Relaxed structures: I4/mmm MoSi2(101) on F-43m BeSe(110)

7 cells of MoSi2(101) on 5 of BeSe(110), with [13-1] along [1-1-2]; the film is strained by +0.9% and −1.5% in the plane and +0.2% along its normal. The learned potential PET-MAD placed the film on the substrate, for up to three pairs of terminations. DFT then relaxed up to 6 Å on each side of the interface, with the rest of the substrate held and the rest of the film rigid, and the same atoms of each slab alone.

The interface (50 Be, 28 Mo, 50 Se and 56 Si atoms), relaxed in r2SCAN+rVV10:
184
Lattice="3.6455 5.1555 0 -10.9365 10.311 0 0 0 43.2" pbc="T T F"
Se 0.002 1.208 7.178
Se -3.643 6.363 7.178
Se 0.002 6.363 7.178
Se -7.289 11.519 7.178
Se -3.643 11.519 7.178
Be -1.821 2.209 7.726
Be -5.466 7.365 7.726
Be -1.821 7.365 7.726
Be -9.112 12.52 7.726
Be -5.466 12.52 7.726
Be 0.003 0.011 9.056
Se -1.821 3.871 9.118
Se 1.824 3.871 9.118
Be -3.643 5.167 9.056
Be 0.003 5.167 9.056
Se -9.112 9.027 9.118
Se -5.467 9.027 9.118
Se -1.821 9.027 9.118
Be -7.288 10.322 9.056
Be -3.643 10.322 9.056
Se 0.001 1.28 10.925
Be -1.821 2.573 10.947
Se -3.645 6.436 10.925
Se 0.001 6.436 10.925
Be -5.467 7.729 10.947
Be -1.821 7.729 10.947
Se -7.29 11.591 10.925
Se -3.645 11.591 10.925
Be -9.112 12.884 10.947
Be -5.467 12.884 10.947
Be 0 0 12.746
Se -1.823 3.867 12.746
Se 1.823 3.867 12.746
Be -3.646 5.155 12.746
Be 0 5.155 12.746
Se -9.114 9.022 12.746
Se -5.468 9.022 12.746
Se -1.823 9.022 12.746
Be -7.291 10.311 12.746
Be -3.646 10.311 12.746
Se 0 1.289 14.569
Be -1.823 2.578 14.569
Be 1.823 2.578 14.569
Se -3.646 6.444 14.569
Se 0 6.444 14.569
Be -5.468 7.733 14.569
Be -1.823 7.733 14.569
Se -7.291 11.6 14.569
Se -3.646 11.6 14.569
Be -5.468 12.889 14.569
Be 0 0 16.392
Se -1.823 3.867 16.392
Se 1.823 3.867 16.392
Be -3.646 5.155 16.392
Be 0 5.155 16.392
Se -9.114 9.022 16.392
Se -5.468 9.022 16.392
Se -1.823 9.022 16.392
Be -7.291 10.311 16.392
Be -3.646 10.311 16.392
Se 0 1.289 18.215
Be -1.823 2.578 18.215
Be 1.823 2.578 18.215
Se -3.646 6.444 18.215
Se 0 6.444 18.215
Be -5.468 7.733 18.215
Be -1.823 7.733 18.215
Se -7.291 11.6 18.215
Se -3.646 11.6 18.215
Be -5.468 12.889 18.215
Se -1.818 3.896 19.985
Be -3.644 5.168 20.047
Se -9.122 9.004 20.029
Se -5.478 8.995 20.024
Se -1.822 9.033 20.015
Be -7.297 10.274 19.989
Be -3.661 10.284 20.011
Be -7.293 15.446 20.017
Se 1.814 3.863 20.068
Be 0.004 5.174 20.078
Se -0.02 1.298 21.806
Be -1.807 2.603 21.759
Be -5.49 7.641 21.79
Be -1.866 7.751 21.803
Se -7.264 11.535 21.776
Se -3.666 11.539 21.824
Be -9.095 12.785 21.838
Be -5.47 12.812 21.82
Se -3.659 6.451 21.879
Se 0.004 6.527 21.941
Se -1.798 4.063 23.384
Be -7.313 10.194 23.518
Be -7.265 15.43 23.503
Se -9.096 8.96 23.607
Se -1.87 9.141 23.625
Se 2.063 3.618 23.738
Se -5.468 8.843 23.661
Be -3.794 10.34 23.713
Be -3.579 5.308 23.895
Be -0.33 5.739 24.037
Si -2.432 3.342 25.53
Si -1.871 7.702 25.511
Si -4.507 11.519 25.525
Si 0.606 4.148 25.585
Si -5.009 7.082 25.62
Si -7.574 10.89 25.554
Si -7.118 15.288 25.714
Mo -3.101 5.76 26.422
Mo 0.055 6.473 26.428
Mo -8.802 8.721 26.408
Mo -2.561 10.194 26.441
Mo -0.458 2.087 26.516
Mo -5.669 9.445 26.492
Mo -8.306 13.181 26.46
Si -0.567 8.835 27.348
Si -1.115 4.42 27.397
Si 2.038 5.159 27.385
Si -6.825 7.373 27.351
Si -3.642 8.119 27.361
Si -9.336 11.077 27.375
Si -6.273 11.807 27.358
Si -4.787 6.005 28.338
Si -1.653 6.726 28.343
Si -7.388 9.685 28.334
Si -4.27 10.428 28.336
Si -6.861 14.108 28.339
Si -2.185 2.319 28.362
Si 0.949 3.063 28.369
Mo -2.259 9.066 29.348
Mo -0.17 0.966 29.374
Mo -2.784 4.646 29.366
Mo 0.345 5.385 29.37
Mo -5.379 8.326 29.357
Mo -7.98 12.01 29.366
Mo -4.857 12.747 29.355
Si -0.778 3.287 30.341
Si 2.354 4.024 30.342
Si -6.505 6.232 30.336
Si -3.381 6.97 30.329
Si -0.259 7.707 30.331
Si -9.106 9.913 30.338
Si -5.982 10.649 30.34
Si 1.239 1.913 31.321
Si -4.49 4.859 31.321
Si -1.365 5.596 31.321
Si 1.759 6.332 31.321
Si -7.094 8.542 31.321
Si -3.969 9.278 31.321
Si -6.573 12.961 31.321
Mo -2.483 3.497 32.292
Mo 0.641 4.233 32.292
Mo -5.087 7.179 32.292
Mo -1.963 7.916 32.292
Mo -7.691 10.862 32.292
Mo -4.567 11.598 32.292
Mo -7.17 15.281 32.292
Si -0.481 2.145 33.316
Si -3.085 5.827 33.316
Si 0.04 6.564 33.316
Si -8.814 8.773 33.316
Si -5.689 9.51 33.316
Si -2.564 10.246 33.316
Si -8.293 13.193 33.316
Si -1.073 4.457 34.289
Si 2.051 5.194 34.289
Si -6.802 7.403 34.289
Si -3.677 8.14 34.289
Si -0.552 8.876 34.289
Si -9.406 11.086 34.289
Si -6.281 11.822 34.289
Mo -2.201 2.392 35.196
Mo 0.923 3.129 35.196
Mo -4.805 6.075 35.196
Mo -1.681 6.811 35.196
Mo -7.409 9.757 35.196
Mo -4.285 10.494 35.196
Mo -6.889 14.176 35.196
Si -0.212 1.042 36.093
Si -2.816 4.724 36.093
Si 0.309 5.46 36.093
Si -5.42 8.406 36.093
Si -2.295 9.143 36.093
Si -8.024 12.089 36.093
Si -4.899 12.825 36.093

The strained slab of I4/mmm MoSi2(101) alone (28 Mo and 56 Si atoms), relaxed in r2SCAN+rVV10:
84
Lattice="3.6455 5.1555 0 -10.9365 10.311 0 0 0 24" pbc="T T F"
Si -2.453 3.334 6.731
Si 0.672 4.071 6.731
Si -5.057 7.017 6.731
Si -1.932 7.753 6.731
Si -7.661 10.699 6.731
Si -4.536 11.436 6.731
Si -7.14 15.118 6.731
Mo -0.462 2.006 7.623
Mo -3.066 5.688 7.623
Mo 0.059 6.425 7.623
Mo -8.795 8.634 7.623
Mo -5.67 9.371 7.623
Mo -2.545 10.107 7.623
Mo -8.274 13.053 7.623
Si -1.07 4.364 8.531
Si 2.055 5.1 8.531
Si -6.799 7.309 8.531
Si -3.674 8.046 8.531
Si -0.549 8.783 8.531
Si -9.403 10.992 8.531
Si -6.278 11.728 8.531
Si -2.183 2.255 9.505
Si 0.942 2.991 9.505
Si -4.787 5.937 9.505
Si -1.662 6.674 9.505
Si -7.391 9.62 9.505
Si -4.266 10.356 9.505
Si -6.87 14.039 9.505
Mo -0.178 0.891 10.53
Mo -2.782 4.574 10.53
Mo 0.343 5.31 10.53
Mo -5.386 8.256 10.53
Mo -2.261 8.992 10.53
Mo -7.99 11.938 10.53
Mo -4.865 12.675 10.53
Si -0.779 3.214 11.503
Si 2.346 3.951 11.503
Si -6.507 6.16 11.503
Si -3.383 6.897 11.503
Si -0.258 7.633 11.503
Si -9.111 9.843 11.503
Si -5.987 10.579 11.503
Si 1.236 1.841 12.485
Si -4.492 4.787 12.485
Si -1.368 5.524 12.485
Si 1.757 6.26 12.485
Si -7.096 8.47 12.485
Si -3.972 9.206 12.485
Si -6.576 12.889 12.485
Mo -2.486 3.425 13.456
Mo 0.639 4.161 13.456
Mo -5.09 7.107 13.456
Mo -1.965 7.843 13.456
Mo -7.694 10.79 13.456
Mo -4.569 11.526 13.456
Mo -7.173 15.209 13.456
Si -0.484 2.073 14.481
Si -3.088 5.755 14.481
Si 0.037 6.492 14.481
Si -8.816 8.701 14.481
Si -5.692 9.438 14.481
Si -2.567 10.174 14.481
Si -8.296 13.12 14.481
Si -1.076 4.385 15.453
Si 2.049 5.122 15.453
Si -6.804 7.331 15.453
Si -3.68 8.068 15.453
Si -0.555 8.804 15.453
Si -9.408 11.013 15.453
Si -6.284 11.75 15.453
Mo -2.204 2.32 16.36
Mo 0.921 3.056 16.36
Mo -4.808 6.002 16.36
Mo -1.683 6.739 16.36
Mo -7.412 9.685 16.36
Mo -4.287 10.421 16.36
Mo -6.891 14.104 16.36
Si -0.214 0.969 17.258
Si -2.818 4.652 17.258
Si 0.306 5.388 17.258
Si -5.422 8.334 17.258
Si -2.297 9.071 17.258
Si -8.026 12.017 17.258
Si -4.901 12.753 17.258
